Relaxed point defects in TeMgHg4Se4 (I-4)

Each is one defect in a periodic cell, named by the atoms that it adds and removes. Nearby atoms may have rearranged, and its site needn't be the most stable one. Unless it was free, the lattice is the bulk crystal's, which may come from another functional.

One Se vacancy (Hg20Mg5Se19Te5, charge +2), relaxed in r2SCAN+rVV10:
49
Lattice="0 9.7519 0 -9.7519 0 0 -4.876 4.876 15.4596" pbc="T T T"
Te -9.687 0.126 0.029
Hg -3.774 6.836 1.365
Hg -7.751 8.683 1.624
Hg -2.026 0.956 1.69
Hg -5.404 2.598 1.894
Mg -10.231 5.096 1.955
Se -0.996 2.952 3.112
Te -4.927 4.976 3.118
Se -8.755 6.744 3.103
Se -3.038 8.75 3.121
Se -6.798 10.612 3.206
Hg -8.755 2.035 4.62
Hg -10.762 7.797 4.555
Mg -4.879 9.694 4.66
Hg -2.932 3.869 4.812
Hg -6.938 5.884 4.913
Se -3.939 11.578 6.129
Se -11.582 5.825 6.201
Se -5.816 7.882 6.179
Te -9.732 9.741 6.22
Se -7.882 3.889 6.285
Hg -5.839 2.845 7.648
Hg -3.837 6.835 7.582
Mg -9.763 4.867 7.733
Hg -11.764 10.783 7.807
Hg -7.712 8.744 7.872
Se -10.663 2.982 9.222
Se -8.809 6.734 9.205
Te -4.905 4.901 9.278
Se -3.063 8.815 9.252
Se -6.684 10.691 9.324
Hg -10.845 7.731 10.545
Hg -8.709 11.685 10.67
Hg -12.619 3.802 10.799
Mg -4.846 9.73 10.822
Hg -6.968 5.868 10.906
Se -11.531 5.775 12.304
Se -5.904 7.916 12.31
Te -9.722 9.639 12.321
Se -3.999 11.642 12.328
Se -7.949 13.651 12.382
Hg -13.76 6.525 13.31
Hg -11.516 11.25 13.569
Hg -5.892 12.846 13.787
Mg -9.745 4.888 13.918
Hg -7.744 8.782 14.108
Se -8.754 6.722 15.396
Se -6.631 10.764 15.414
Se -10.656 12.804 15.454

One Se vacancy (Hg20Mg5Se19Te5, charge -2), relaxed in r2SCAN+rVV10:
49
Lattice="0 9.7519 0 -9.7519 0 0 -4.876 4.876 15.4596" pbc="T T T"
Se -1.946 5.85 0.025
Hg -6.507 2.847 0.655
Hg -4.008 6.898 1.438
Mg -9.798 5.083 1.535
Hg -2.038 1.023 1.577
Hg -7.585 8.837 1.56
Te -5.019 4.645 2.795
Se -10.615 3.065 2.951
Se -6.622 1.067 3.054
Se -8.743 6.841 3.083
Se -3.029 8.807 3.135
Hg -8.646 1.993 4.443
Hg -2.947 3.887 4.529
Hg -10.755 7.768 4.517
Hg -6.741 5.822 4.621
Mg -4.89 9.781 4.623
Se -5.795 7.866 6.095
Se -3.945 11.671 6.12
Se -7.89 3.957 6.202
Se -11.609 5.771 6.155
Te -9.737 9.799 6.179
Hg -3.811 6.886 7.607
Hg -5.937 2.889 7.67
Mg -9.731 4.91 7.736
Hg -7.741 8.675 7.816
Hg -11.794 10.82 7.832
Se -10.65 3.024 9.226
Te -4.834 4.889 9.3
Se -8.716 6.715 9.309
Se -2.955 8.794 9.306
Se -6.726 10.65 9.335
Hg -10.612 7.878 10.825
Mg -4.825 9.742 10.841
Hg -8.788 11.598 10.804
Hg -12.601 3.779 11.002
Hg -6.704 5.982 11.135
Se -7.827 3.902 12.348
Se -11.492 5.786 12.335
Se -13.52 11.497 12.358
Se -5.545 7.909 12.527
Te -9.99 9.88 12.615
Hg -5.815 12.497 13.694
Hg -7.766 8.728 13.84
Mg -9.648 4.866 13.915
Hg -13.161 6.916 14.198
Hg -12.755 10.432 15.11
Se -10.706 12.728 15.271
Se -8.775 6.775 15.381
Te -4.895 14.561 15.43

One Se vacancy (Hg20Mg5Se19Te5, charge -1, atomic moments summing to 0.6 μB), relaxed in r2SCAN+rVV10:
49
Lattice="0 9.7519 0 -9.7519 0 0 -4.876 4.876 15.4596" pbc="T T T"
Se -1.897 5.855 0.009
Te -0.017 9.758 0.022
Hg -6.446 2.918 0.678
Hg -3.986 6.89 1.438
Mg -9.771 5.055 1.509
Hg -2.084 1.08 1.618
Hg -7.598 8.808 1.607
Te -4.997 4.661 2.821
Se -6.646 1.109 2.987
Se -10.624 3.086 2.959
Se -8.74 6.808 3.05
Se -3.03 8.809 3.109
Hg -8.655 1.999 4.447
Hg -10.761 7.762 4.518
Hg -2.944 3.879 4.577
Hg -6.74 5.833 4.642
Mg -4.902 9.804 4.581
Se -5.785 7.884 6.084
Se -3.946 11.654 6.12
Se -7.89 3.956 6.204
Se -11.614 5.785 6.163
Te -9.728 9.794 6.168
Hg -3.822 6.886 7.626
Hg -5.933 2.895 7.663
Mg -9.739 4.904 7.74
Hg -7.712 8.691 7.809
Hg -11.784 10.811 7.83
Se -10.661 3.021 9.249
Te -4.804 4.86 9.33
Se -8.71 6.722 9.294
Se -2.96 8.8 9.319
Se -6.706 10.656 9.35
Hg -10.591 7.891 10.782
Hg -8.766 11.606 10.781
Mg -4.811 9.751 10.871
Hg -12.567 3.778 11.057
Hg -6.724 5.955 11.086
Se -7.863 3.912 12.363
Se -11.493 5.829 12.378
Se -5.587 7.899 12.513
Se -13.548 11.506 12.453
Te -9.989 9.878 12.598
Hg -5.852 12.591 13.719
Hg -7.772 8.751 13.84
Mg -9.705 4.802 13.947
Hg -13.236 6.917 14.133
Hg -12.556 10.205 14.884
Se -10.775 12.638 15.3
Se -8.843 6.77 15.369

One Te vacancy (Hg20Mg5Se20Te4, charge +2), relaxed in r2SCAN+rVV10:
49
Lattice="0 9.7519 0 -9.7519 0 0 -4.876 4.876 15.4596" pbc="T T T"
Se -7.879 3.813 0.057
Se -1.857 5.929 0.056
Hg -5.773 2.865 1.399
Hg -3.981 6.853 1.381
Mg -9.746 4.869 1.462
Hg -2.353 1.192 2.063
Hg -7.401 8.529 2.065
Se -6.706 1.006 3.138
Se -10.648 3.057 3.051
Te -4.874 4.867 3.107
Se -8.853 6.673 3.066
Se -3.048 8.717 3.135
Hg -8.754 1.966 4.589
Hg -10.757 7.779 4.593
Mg -4.87 9.748 4.67
Hg -2.85 3.876 4.794
Hg -6.884 5.87 4.803
Se -5.842 7.898 6.144
Se -3.9 11.605 6.139
Se -7.908 3.91 6.222
Se -11.586 5.829 6.227
Te -9.745 9.746 6.238
Hg -5.893 2.851 7.572
Hg -3.85 6.894 7.573
Mg -9.74 4.878 7.736
Hg -7.71 8.733 7.889
Hg -11.777 10.781 7.876
Se -10.709 3.034 9.237
Te -4.872 4.873 9.226
Se -8.783 6.725 9.242
Se -3.022 8.783 9.304
Se -6.718 10.73 9.316
Hg -10.757 7.742 10.651
Hg -8.756 11.755 10.656
Mg -4.867 9.755 10.788
Hg -12.663 3.853 10.874
Hg -6.836 5.895 10.874
Se -5.864 7.923 12.329
Se -13.618 11.581 12.339
Se -7.946 3.982 12.385
Se -11.541 5.767 12.383
Te -9.744 9.744 12.354
Hg -13.38 7.228 13.403
Hg -6.112 12.272 13.402
Mg -9.743 4.878 13.99
Hg -7.745 8.829 14.056
Hg -11.734 10.663 14.063
Se -8.672 6.723 15.407
Se -10.823 12.783 15.403

One Te vacancy (Hg20Mg5Se20Te4, charge -2), loosely relaxed in r2SCAN+rVV10:
49
Lattice="0 9.7519 0 -9.7519 0 0 -4.876 4.876 15.4596" pbc="T T T"
Se -1.792 5.876 0.018
Hg -1.731 0.469 0.901
Hg -7.725 9.048 1.315
Hg -5.899 2.948 1.359
Hg -3.823 6.869 1.423
Mg -9.728 4.873 1.552
Se -0.975 2.793 2.747
Se -8.781 6.933 2.837
Se -2.975 8.88 3.046
Te -4.861 4.881 3.117
Se -6.702 1.017 3.151
Hg -8.82 2.056 4.429
Hg -10.772 7.751 4.432
Hg -2.722 3.702 4.556
Hg -6.965 6.022 4.616
Mg -4.837 9.751 4.6
Se -7.924 3.977 6.144
Se -11.576 5.771 6.12
Se -5.808 7.912 6.133
Se -3.895 11.608 6.129
Te -9.755 9.764 6.175
Hg -5.891 2.927 7.561
Hg -3.828 6.806 7.58
Mg -9.757 4.88 7.73
Hg -7.746 8.756 7.878
Hg -11.757 10.737 7.912
Se -10.739 3.046 9.272
Te -4.892 4.877 9.297
Se -8.828 6.742 9.262
Se -6.676 10.712 9.34
Se -3.105 8.802 9.361
Hg -8.705 11.787 10.736
Hg -10.856 7.698 10.8
Hg -6.857 6.076 11.037
Mg -4.912 9.754 11.031
Hg -12.671 3.783 11.082
Se -7.841 3.975 12.39
Te -9.76 9.764 12.384
Se -11.762 5.833 12.489
Se -5.562 7.763 12.558
Se -4.2 11.765 12.57
Mg -9.769 4.916 13.81
Hg -7.605 8.728 13.946
Hg -11.915 10.719 13.97
Hg -6.011 13.258 14.433
Hg -13.443 5.935 14.829
Se -10.648 12.724 15.321
Se -8.801 6.76 15.365
Se -12.86 8.706 15.444

One Mg vacancy (Hg20Mg4Se20Te5, charge -2), relaxed in r2SCAN+rVV10:
49
Lattice="0 9.7519 0 -9.7519 0 0 -4.876 4.876 15.4596" pbc="T T T"
Se -8.071 4.003 0.211
Se -1.669 5.736 0.216
Hg -5.951 2.929 1.303
Hg -3.8 6.811 1.285
Hg -1.931 1.071 1.796
Hg -7.817 8.682 1.808
Se -10.618 3.21 2.864
Se -8.878 6.548 2.88
Te -4.87 4.877 3.088
Se -3.024 8.773 3.109
Se -6.72 10.729 3.122
Hg -8.853 2.054 4.381
Hg -10.662 7.695 4.388
Hg -2.746 3.777 4.603
Hg -6.992 5.975 4.605
Mg -4.865 9.754 4.61
Se -5.819 7.888 6.124
Te -9.752 9.755 6.133
Se -3.918 11.624 6.126
Se -7.913 3.939 6.175
Se -11.587 5.811 6.182
Hg -5.927 2.892 7.561
Hg -3.832 6.849 7.566
Mg -9.746 4.877 7.706
Hg -7.746 8.74 7.813
Hg -11.754 10.763 7.819
Se -10.705 3.029 9.237
Se -8.792 6.727 9.239
Te -4.874 4.87 9.278
Se -3.027 8.793 9.308
Se -6.718 10.707 9.311
Hg -10.766 7.751 10.735
Hg -8.743 11.743 10.732
Mg -4.873 9.75 10.845
Hg -12.645 3.814 10.991
Hg -6.856 5.931 10.986
Se -7.882 3.923 12.416
Se -11.612 5.819 12.42
Se -5.803 7.912 12.373
Te -9.75 9.748 12.422
Se -3.941 11.585 12.378
Mg -9.746 4.874 13.938
Hg -13.513 6.991 13.948
Hg -5.992 12.5 13.945
Hg -7.695 8.827 14.167
Hg -11.8 10.673 14.171
Se -8.772 6.716 15.442
Se -10.728 12.789 15.443
Te -14.624 14.619 15.455

One Mg vacancy (Hg20Mg4Se20Te5, charge -1, atomic moments summing to 0.7 μB), relaxed in r2SCAN+rVV10:
49
Lattice="0 9.7519 0 -9.7519 0 0 -4.876 4.876 15.4596" pbc="T T T"
Te -9.743 9.744 0.004
Se -8.05 3.99 0.213
Se -1.7 5.758 0.205
Hg -5.92 2.921 1.31
Hg -3.828 6.817 1.319
Hg -1.939 1.071 1.802
Hg -7.806 8.687 1.831
Se -10.63 3.215 2.844
Se -8.871 6.543 2.86
Se -6.733 0.989 3.12
Te -4.878 4.869 3.095
Se -3.016 8.773 3.109
Hg -8.863 2.065 4.395
Hg -10.646 7.69 4.391
Hg -2.723 3.763 4.623
Hg -6.999 5.989 4.625
Mg -4.869 9.75 4.611
Se -5.828 7.888 6.126
Te -9.753 9.755 6.125
Se -3.921 11.627 6.117
Se -7.915 3.945 6.168
Se -11.592 5.812 6.173
Hg -5.927 2.895 7.56
Hg -3.829 6.848 7.571
Mg -9.75 4.874 7.711
Hg -7.749 8.741 7.825
Hg -11.752 10.769 7.817
Se -10.709 3.023 9.244
Se -8.792 6.727 9.24
Te -4.877 4.867 9.273
Se -3.022 8.796 9.3
Se -6.721 10.71 9.305
Hg -10.764 7.756 10.727
Hg -8.743 11.733 10.729
Mg -4.871 9.744 10.84
Hg -12.643 3.824 10.99
Hg -6.856 5.927 10.979
Se -11.609 5.824 12.419
Se -5.808 7.904 12.378
Te -9.751 9.745 12.432
Se -3.934 11.587 12.374
Se -7.879 13.665 12.411
Mg -9.744 4.858 13.934
Hg -13.505 6.993 13.938
Hg -5.978 12.519 13.931
Hg -7.686 8.823 14.161
Hg -11.815 10.672 14.163
Se -8.759 6.711 15.429
Se -10.746 12.782 15.446

One Hg vacancy (Hg19Mg5Se20Te5, charge -2), loosely relaxed in r2SCAN+rVV10:
49
Lattice="0 9.7519 0 -9.7519 0 0 -4.876 4.876 15.4596" pbc="T T T"
Se -7.873 3.937 0.058
Se -1.844 5.854 0.057
Se -5.986 8.067 0.095
Te -9.389 9.556 0.27
Hg -3.943 6.99 1.296
Hg -1.858 0.897 1.487
Hg -5.94 2.769 1.589
Mg -9.721 4.917 1.61
Se -8.765 6.942 2.839
Se -10.673 2.982 3.025
Se -6.822 10.47 2.967
Te -4.862 4.921 3.052
Se -3.036 8.825 3.123
Hg -8.582 1.963 4.407
Hg -10.733 7.659 4.373
Hg -7.058 5.939 4.531
Mg -4.946 9.805 4.556
Hg -2.843 3.853 4.675
Se -5.851 7.883 6.068
Te -9.787 9.751 6.119
Se -3.94 11.615 6.126
Se -7.913 3.952 6.168
Se -11.596 5.827 6.214
Hg -3.896 6.892 7.547
Hg -5.92 2.903 7.576
Mg -9.746 4.872 7.724
Hg -7.767 8.745 7.758
Hg -11.745 10.767 7.823
Se -8.798 6.742 9.238
Se -10.687 3.022 9.255
Te -4.851 4.876 9.279
Se -3.029 8.792 9.308
Se -6.712 10.686 9.3
Hg -8.715 11.713 10.743
Hg -10.79 7.718 10.751
Mg -4.864 9.75 10.847
Hg -12.615 3.83 11.015
Hg -6.874 5.909 10.959
Se -5.795 7.887 12.375
Te -9.79 9.749 12.421
Se -3.943 11.588 12.377
Se -7.863 13.667 12.431
Se -11.629 5.831 12.458
Mg -9.752 4.826 13.943
Hg -13.739 6.75 14.014
Hg -5.818 12.817 13.952
Hg -7.743 8.739 14.097
Hg -11.721 10.909 14.193
Se -8.785 6.707 15.443

One interstitial Se atom (Hg20Mg5Se21Te5, charge -2), loosely relaxed in r2SCAN+rVV10:
51
Lattice="0 9.7519 0 -9.7519 0 0 -4.876 4.876 15.4596" pbc="T T T"
Se -8.009 3.955 0.009
Se -1.941 5.881 0.025
Te -0.028 9.761 0.061
Hg -2.268 0.908 1.546
Mg -9.849 4.962 1.5
Hg -4.049 6.852 1.513
Hg -6.242 2.929 1.669
Hg -7.885 8.659 1.806
Se -5.862 10.177 2.135
Se -1.087 3.047 2.9
Se -8.768 6.62 3.11
Te -4.834 4.819 3.21
Se -2.868 8.674 3.174
Hg -8.704 2.45 4.16
Mg -4.767 9.852 4.536
Hg -10.623 7.765 4.679
Hg -6.762 5.874 4.945
Se -6.356 2.049 4.984
Hg -2.74 3.712 4.97
Te -9.528 9.889 6.05
Se -5.815 8.054 6.128
Se -8.407 4.419 6.337
Se -2.03 5.936 6.274
Se -3.596 11.449 6.304
Hg -6.423 2.874 7.45
Hg -4.049 6.913 7.672
Hg -7.761 8.795 7.866
Hg -11.453 10.563 7.862
Mg -10.055 5.181 7.987
Te -4.966 4.712 9.149
Se -10.689 3.035 9.267
Se -8.776 6.863 9.385
Se -2.991 8.763 9.361
Se -6.769 10.774 9.385
Mg -4.848 9.816 10.763
Hg -8.763 11.859 10.825
Hg -12.685 3.787 10.858
Hg -6.8 5.818 10.914
Hg -10.826 7.72 10.857
Se -5.649 7.858 12.222
Se -11.587 5.697 12.431
Te -9.611 9.693 12.364
Se -3.924 11.58 12.351
Se -7.888 3.998 12.509
Hg -13.537 6.792 13.833
Hg -5.863 12.618 13.837
Hg -11.654 10.643 13.936
Hg -7.458 8.659 13.966
Mg -9.742 4.896 14.094
Se -8.828 6.947 15.35
Se -10.78 12.642 15.312

One interstitial Te atom (Hg20Mg5Se20Te6, charge -2), relaxed in r2SCAN+rVV10:
51
Lattice="0 9.7519 0 -9.7519 0 0 -4.876 4.876 15.4596" pbc="T T T"
Se -1.854 5.959 0.117
Hg -5.854 2.99 1.435
Hg -4.148 6.887 1.351
Hg -7.95 8.578 1.442
Mg -9.789 4.856 1.492
Hg -2.073 0.998 1.785
Se -6.744 10.566 2.774
Se -10.552 2.962 3.029
Se -9.049 6.759 2.985
Te -4.755 4.887 3.092
Se -3.036 8.71 3.075
Hg -7.121 5.628 4.429
Hg -8.51 1.677 4.45
Mg -5 9.649 4.455
Hg -10.837 7.837 4.759
Hg -2.406 3.745 4.973
Se -4.626 2.41 5.182
Se -6.035 7.635 5.747
Se -8.045 3.813 6.121
Te -9.965 9.974 6.295
Se -11.663 5.858 6.378
Te -3.93 9.576 7.077
Hg -7.706 8.775 7.334
Hg -5.842 2.908 7.435
Mg -9.729 4.882 7.692
Hg -3.74 7.185 8.274
Hg -11.938 10.951 8.581
Se -8.518 6.697 9.062
Se -6.642 10.661 9.118
Te -4.721 4.81 9.218
Se -10.541 3.15 9.461
Se -12.373 8.835 10.375
Hg -8.513 11.556 10.669
Hg -10.234 7.322 10.84
Mg -4.916 9.708 10.785
Hg -6.736 5.736 10.911
Hg -12.61 3.851 11.099
Se -5.935 7.889 12.289
Se -4.077 11.616 12.328
Se -7.941 3.897 12.358
Te -9.553 9.653 12.417
Se -11.557 5.78 12.553
Hg -13.598 7.087 13.665
Hg -11.758 10.672 13.728
Hg -5.943 12.729 13.861
Mg -9.666 4.865 13.974
Hg -7.618 8.807 14.225
Se -10.838 12.752 15.214
Te -4.95 5.066 15.369
Se -8.759 6.738 15.433
Se -12.765 8.879 15.451

One interstitial Hg atom (Hg21Mg5Se20Te5, charge +2), loosely relaxed in r2SCAN+rVV10:
51
Lattice="0 9.7519 0 -9.7519 0 0 -4.876 4.876 15.4596" pbc="T T T"
Se -7.928 3.887 0.043
Se -1.899 5.777 0.083
Hg -5.881 2.865 1.357
Hg -3.975 6.772 1.388
Hg -2.062 0.973 1.493
Mg -9.756 4.856 1.542
Hg -7.824 8.652 1.621
Se -0.97 2.936 2.952
Se -3.135 8.804 2.996
Se -6.74 10.649 2.979
Te -4.929 4.815 3.126
Se -8.845 6.702 3.09
Hg -11.07 7.504 4.246
Hg -8.748 1.864 4.314
Mg -4.984 9.684 4.514
Hg -2.688 4.006 4.595
Hg -6.921 5.857 4.77
Se -4.176 1.994 5.87
Te -9.71 9.541 5.998
Se -8.111 3.872 6.087
Se -5.77 7.839 6.112
Se -11.624 5.855 6.26
Hg -6.161 2.949 7.519
Mg -9.702 5.021 7.726
Hg -3.944 6.704 7.677
Hg -3.417 10.221 7.674
Hg -7.63 8.78 7.78
Hg -10.373 11.345 7.771
Se -8.63 6.782 9.184
Te -4.936 4.715 9.271
Se -6.701 10.725 9.288
Se -10.57 3.348 9.492
Se -3.019 8.573 9.478
Mg -4.935 9.657 10.841
Hg -10.432 7.604 10.851
Hg -8.568 11.758 10.858
Hg -6.828 5.85 10.983
Hg -12.838 3.765 11.115
Se -11.674 5.796 12.35
Se -5.887 7.874 12.364
Te -9.813 9.804 12.367
Se -4.025 11.48 12.386
Se -7.889 3.956 12.482
Hg -13.639 6.897 13.787
Mg -9.84 4.846 13.892
Hg -5.959 12.555 13.885
Hg -7.804 8.762 14.013
Hg -11.837 10.748 14.085
Se -8.852 6.717 15.335
Se -10.756 12.744 15.401
Te -4.875 14.604 15.41

Se in place of one Mg atom (Hg20Mg4Se21Te5, charge +2), relaxed in r2SCAN+rVV10:
50
Lattice="0 9.7519 0 -9.7519 0 0 -4.876 4.876 15.4596" pbc="T T T"
Te -9.738 9.759 0.079
Hg -5.99 2.887 1.455
Hg -3.79 6.883 1.497
Hg -2.111 1.048 1.584
Se -9.787 4.859 1.567
Hg -7.627 8.699 1.591
Se -10.694 3.021 3.085
Te -4.879 4.87 3.058
Se -8.8 6.784 3.102
Se -3 8.834 3.122
Se -6.726 10.68 3.107
Hg -8.616 1.993 4.603
Hg -10.838 7.756 4.596
Mg -4.869 9.755 4.629
Hg -6.802 5.879 4.816
Hg -2.99 3.893 4.864
Se -5.837 7.926 6.143
Se -7.882 3.941 6.23
Se -11.613 5.822 6.238
Te -9.753 9.765 6.177
Se -3.914 11.573 6.165
Hg -5.877 2.86 7.63
Hg -3.895 6.885 7.618
Mg -9.751 4.871 7.738
Hg -7.754 8.735 7.865
Hg -11.744 10.763 7.882
Se -10.669 3.008 9.238
Se -8.795 6.726 9.23
Te -4.864 4.867 9.281
Se -3.015 8.786 9.306
Se -6.722 10.696 9.309
Hg -10.758 7.748 10.665
Hg -8.731 11.701 10.697
Mg -4.865 9.749 10.799
Hg -12.567 3.879 10.903
Hg -6.91 5.834 10.915
Se -5.835 7.879 12.282
Se -3.906 11.615 12.297
Se -11.563 5.833 12.399
Te -9.766 9.737 12.4
Se -7.934 13.648 12.411
Hg -13.696 6.692 13.646
Hg -5.782 12.826 13.655
Mg -9.742 4.886 13.932
Hg -7.722 8.673 13.956
Hg -11.783 10.813 13.998
Se -8.872 6.792 15.425
Se -12.851 8.756 15.396
Se -6.645 10.713 15.446
Se -10.615 12.726 15.413

Se in place of one Mg atom (Hg20Mg4Se21Te5, charge -2), loosely relaxed in r2SCAN+rVV10:
50
Lattice="0 9.7519 0 -9.7519 0 0 -4.876 4.876 15.4596" pbc="T T T"
Se -1.711 5.69 0.14
Se -8.115 3.973 0.195
Hg -5.905 2.976 1.131
Hg -3.827 6.825 1.179
Hg -7.446 8.932 1.421
Hg -1.941 1.01 1.798
Se -0.963 3.114 2.915
Se -9.664 6.076 2.85
Te -4.738 4.816 2.983
Se -3.321 8.83 3.005
Se -6.659 1.181 3.096
Se -8.076 7.633 3.637
Hg -8.885 1.908 4.338
Hg -1.654 7.325 4.358
Hg -2.826 3.58 4.701
Mg -5.011 9.774 4.665
Hg -6.55 5.763 4.807
Te -9.902 9.534 5.93
Se -7.969 3.894 6.104
Se -3.967 11.521 6.233
Se -5.705 7.896 6.287
Se -2.057 5.635 6.379
Hg -6.013 2.858 7.528
Mg -9.745 4.874 7.68
Hg -7.869 8.737 7.659
Hg -11.541 10.731 7.725
Hg -3.821 6.937 7.896
Se -10.7 3.019 9.212
Se -8.804 6.72 9.196
Se -6.81 10.645 9.243
Te -4.953 4.793 9.29
Se -12.702 8.916 9.393
Hg -10.745 7.687 10.737
Hg -8.758 11.727 10.7
Mg -4.952 9.727 10.782
Hg -12.661 3.778 10.923
Hg -6.899 5.911 10.963
Se -5.829 7.887 12.33
Se -4.009 11.564 12.301
Se -11.675 5.787 12.384
Te -9.75 9.713 12.377
Se -7.884 13.64 12.384
Mg -9.751 4.882 13.826
Hg -13.587 6.943 13.925
Hg -5.998 12.472 13.908
Hg -11.918 10.505 13.978
Hg -7.724 8.795 14.122
Se -10.684 12.672 15.169
Se -8.764 6.654 15.372
Te -4.89 14.565 15.456

Se in place of one Mg atom (Hg20Mg4Se21Te5, charge +1, atomic moments summing to 0.7 μB), relaxed in r2SCAN+rVV10:
50
Lattice="0 9.7519 0 -9.7519 0 0 -4.876 4.876 15.4596" pbc="T T T"
Te -9.716 0.017 0.015
Se -8.011 3.93 0.03
Hg -5.991 2.937 1.325
Hg -3.911 6.864 1.417
Hg -2.109 0.891 1.555
Hg -7.659 8.761 1.628
Se -10.233 5.051 1.879
Se -6.657 0.976 3.085
Se -0.995 2.886 3.098
Te -4.837 4.823 3.063
Se -8.727 6.828 3.145
Se -3.03 8.753 3.134
Hg -8.573 1.994 4.555
Hg -10.766 7.799 4.572
Mg -4.854 9.761 4.639
Hg -2.902 3.826 4.837
Hg -6.729 5.885 4.787
Se -7.898 3.969 6.201
Se -11.596 5.831 6.197
Se -5.816 7.932 6.159
Te -9.767 9.823 6.19
Se -3.94 11.582 6.192
Hg -5.934 2.879 7.618
Hg -3.842 6.893 7.601
Mg -9.76 4.891 7.724
Hg -7.78 8.728 7.835
Hg -11.768 10.79 7.91
Se -10.675 3.04 9.241
Se -8.782 6.72 9.234
Te -4.856 4.87 9.25
Se -3.005 8.785 9.316
Se -6.724 10.687 9.293
Hg -10.739 7.749 10.694
Hg -8.719 11.733 10.681
Mg -4.879 9.739 10.795
Hg -12.624 3.835 10.92
Hg -6.867 5.855 10.922
Se -5.763 7.854 12.298
Se -13.616 11.555 12.307
Se -11.563 5.801 12.363
Te -9.741 9.755 12.383
Se -7.882 13.645 12.4
Hg -5.745 12.751 13.669
Hg -13.513 6.868 13.772
Mg -9.728 4.87 13.884
Hg -7.708 8.609 13.908
Hg -11.758 10.689 14.087
Se -8.844 6.743 15.404
Se -6.784 10.72 15.4
Se -10.695 12.767 15.369

Se in place of one Mg atom (Hg20Mg4Se21Te5, charge -1, atomic moments summing to 0.7 μB), loosely relaxed in r2SCAN+rVV10:
50
Lattice="0 9.7519 0 -9.7519 0 0 -4.876 4.876 15.4596" pbc="T T T"
Te -9.748 9.705 0.017
Se -1.74 5.741 0.133
Se -8.12 3.971 0.199
Hg -5.926 2.978 1.146
Hg -3.874 6.844 1.172
Hg -7.403 8.963 1.415
Hg -1.92 1.041 1.768
Se -9.751 6.096 2.661
Se -10.667 3.143 2.944
Te -4.726 4.815 2.98
Se -3.272 8.846 2.991
Se -6.664 1.148 3.107
Se -8.152 7.536 3.59
Hg -8.877 1.879 4.386
Hg -1.679 7.342 4.409
Hg -2.82 3.559 4.706
Mg -4.981 9.762 4.663
Hg -6.524 5.695 4.834
Te -9.917 9.525 5.951
Se -7.975 3.878 6.122
Se -5.754 7.87 6.234
Se -3.975 11.523 6.236
Se -2.037 5.634 6.357
Hg -6.01 2.859 7.562
Mg -9.738 4.879 7.704
Hg -7.882 8.729 7.681
Hg -11.567 10.733 7.749
Hg -3.847 6.938 7.858
Se -10.699 3.017 9.217
Se -8.798 6.721 9.217
Se -6.812 10.638 9.24
Te -4.941 4.808 9.292
Se -12.708 8.891 9.384
Hg -10.739 7.697 10.749
Hg -8.757 11.727 10.701
Mg -4.945 9.741 10.778
Hg -12.645 3.8 10.922
Hg -6.888 5.917 10.977
Se -5.812 7.897 12.341
Se -4.004 11.583 12.299
Se -11.662 5.797 12.396
Te -9.728 9.721 12.402
Se -7.883 13.646 12.384
Mg -9.741 4.887 13.837
Hg -13.567 6.949 13.919
Hg -5.972 12.525 13.889
Hg -11.939 10.479 13.952
Hg -7.697 8.745 14.117
Se -10.707 12.667 15.157
Se -8.765 6.662 15.405

Se in place of one Hg atom (Hg19Mg5Se21Te5, charge +2), relaxed in r2SCAN+rVV10:
50
Lattice="0 9.7519 0 -9.7519 0 0 -4.876 4.876 15.4596" pbc="T T T"
Se -7.914 3.891 0.058
Se -1.909 5.874 0.08
Te -9.614 9.701 0.08
Hg -5.777 2.907 1.272
Mg -9.763 4.934 1.508
Hg -3.946 6.856 1.495
Se -7.72 8.689 1.637
Hg -1.962 1.035 1.803
Se -6.816 0.996 3.012
Se -10.69 3.098 3.041
Te -4.926 4.825 3.11
Se -8.835 6.819 3.069
Se -3.068 8.8 3.108
Hg -8.828 2.015 4.569
Hg -10.893 7.817 4.631
Mg -4.941 9.766 4.59
Hg -2.884 3.841 4.783
Hg -6.826 5.928 4.837
Se -3.949 11.58 6.112
Se -7.894 3.934 6.186
Se -11.608 5.81 6.216
Se -5.824 7.945 6.156
Te -9.719 9.745 6.226
Hg -5.885 2.88 7.598
Hg -3.856 6.878 7.613
Mg -9.731 4.883 7.721
Hg -11.782 10.778 7.837
Hg -7.712 8.72 7.936
Se -10.676 3.017 9.215
Te -4.901 4.889 9.27
Se -8.798 6.72 9.262
Se -3.034 8.807 9.3
Se -6.701 10.721 9.322
Hg -10.766 7.812 10.669
Hg -8.708 11.779 10.68
Mg -4.886 9.71 10.837
Hg -12.6 3.882 10.851
Hg -6.903 5.875 10.955
Se -3.93 11.633 12.27
Se -11.535 5.813 12.355
Se -5.812 7.852 12.387
Te -9.707 9.773 12.378
Se -7.887 13.666 12.467
Hg -13.468 6.928 13.684
Hg -5.91 12.506 13.749
Mg -9.748 4.897 13.935
Hg -11.863 10.622 13.893
Hg -7.717 8.76 14.043
Se -10.787 12.705 15.347
Se -8.669 6.681 15.425
